Relaxed structures from a DFT study of these cases:
- perovskite CaTiO3 with 1 Ca vacancy and 1 O vacancy in 8 formula units; lowest arrangement found, stress-free
- rutile TiO2; stress-free

They can include metastable forms, forms that only their symmetry keeps from distorting, and reference structures, such as a clean host or a free molecule. Many lattices were held, and may come from another functional. Learned potentials proposed many of the starting structures, and made any amorphous part.

A crystal, started in the perovskite structure (7 Ca, 23 O and 8 Ti atoms), relaxed in PBEsol with the lattice free:
38
Lattice="7.6678 -0.0024 0.0031 -0.0024 7.6321 0.0729 0.0031 0.0728 7.5665" pbc="T T T"
Ca 3.838 3.847 0.081
O 2.137 5.501 0.098
O 5.516 5.548 0.087
Ca 7.641 0.174 0.191
Ca 3.777 7.225 0.166
Ca 7.623 4.004 0.378
O 2.145 0.074 1.66
O 5.402 0.086 1.657
O 3.755 2.28 1.748
O 7.637 6.034 1.753
Ti 1.896 1.902 1.999
Ti 5.764 1.889 2.032
Ti 1.831 5.673 2.083
Ti 5.764 5.695 2.077
O 7.605 1.561 2.209
O 1.636 3.862 2.178
O 5.904 3.87 2.162
O 3.801 5.563 2.225
Ca 3.798 3.7 3.691
Ca 3.801 7.491 3.71
O 2.158 1.723 3.91
O 5.351 1.755 3.898
O 1.782 6.138 3.909
O 5.878 6.173 3.894
Ca 0.017 7.599 4.031
O 5.315 3.867 5.543
O 2.346 3.845 5.566
O 3.853 6.204 5.648
Ti 5.702 5.661 5.742
Ti 5.543 1.906 5.846
Ti 1.838 5.627 5.774
O 6.267 0.237 5.891
Ti 2.081 1.884 5.853
O 1.476 0.158 5.953
O 7.663 5.446 5.978
O 3.815 1.583 6.343
O 1.416 2.301 7.561
O 6.131 2.332 7.575

A crystal, started in the perovskite structure (7 Ca, 23 O and 8 Ti atoms), relaxed in r2SCAN+rVV10 with the lattice free:
38
Lattice="7.6704 -0.0024 0.0026 -0.0024 7.6363 0.0664 0.0026 0.0663 7.5798" pbc="T T T"
Ca 3.832 3.848 0.081
O 2.119 5.505 0.094
O 5.524 5.544 0.084
Ca 7.642 0.157 0.191
Ca 3.782 7.244 0.16
Ca 7.629 4.007 0.368
O 2.143 0.073 1.664
O 5.42 0.083 1.66
O 3.765 2.268 1.75
O 7.639 6.033 1.766
Ti 1.89 1.903 2.003
Ti 5.765 1.893 2.031
Ti 1.833 5.676 2.083
Ti 5.768 5.696 2.078
O 7.613 1.565 2.205
O 1.645 3.861 2.185
O 5.909 3.868 2.169
O 3.802 5.565 2.214
Ca 3.802 3.71 3.698
Ca 3.801 7.501 3.717
O 2.159 1.715 3.914
O 5.373 1.742 3.903
O 1.783 6.137 3.909
O 5.866 6.165 3.897
Ca 0.007 7.605 4.025
O 5.32 3.863 5.549
O 2.335 3.846 5.567
Ti 5.713 5.659 5.75
O 3.844 6.196 5.659
Ti 1.845 5.631 5.774
O 6.247 0.22 5.911
Ti 2.075 1.886 5.857
Ti 5.55 1.902 5.851
O 1.471 0.159 5.961
O 7.661 5.45 5.978
O 3.814 1.587 6.335
O 1.43 2.299 7.573
O 6.133 2.322 7.583

A crystal, started in the perovskite structure (Ca7Ti8O23), relaxed in LDA with the lattice free:
{"group": "Pm", "cell": {"a": 7.501, "b": 7.578, "c": 7.544, "beta": 91.21}, "sites": [["Ca", "1a", 0.0257, 0, 0.9756], ["Ca", "1a", 0.0444, 0, 0.4731], ["Ca", "1a", 0.5255, 0, 0.0064], ["Ca", "1b", 0.0034, 0.5, 0.4976], ["Ca", "1b", 0.0111, 0.5, 0.0538], ["Ca", "1b", 0.4786, 0.5, 0.0222], ["Ca", "1b", 0.4823, 0.5, 0.5209], ["O", "1a", 0.2217, 0, 0.2108], ["O", "1a", 0.2899, 0, 0.8006], ["O", "1a", 0.7834, 0, 0.2937], ["O", "1b", 0.2284, 0.5, 0.7039], ["O", "1b", 0.2887, 0.5, 0.275], ["O", "1b", 0.7376, 0.5, 0.1926], ["O", "1b", 0.8388, 0.5, 0.7989], ["O", "2c", 0.0054, 0.2811, 0.2785], ["O", "2c", 0.2168, 0.2885, 0.9929], ["O", "2c", 0.2832, 0.2206, 0.4972], ["O", "2c", 0.5076, 0.2321, 0.1956], ["O", "2c", 0.5141, 0.2912, 0.7793], ["O", "2c", 0.7281, 0.3076, 0.502], ["O", "2c", 0.7848, 0.1882, 0.984], ["O", "2c", 0.998, 0.1911, 0.7052], ["Ti", "2c", 0.2623, 0.2472, 0.7528], ["Ti", "2c", 0.2674, 0.2438, 0.2559], ["Ti", "2c", 0.7536, 0.2481, 0.2652], ["Ti", "2c", 0.77, 0.274, 0.7581]]}
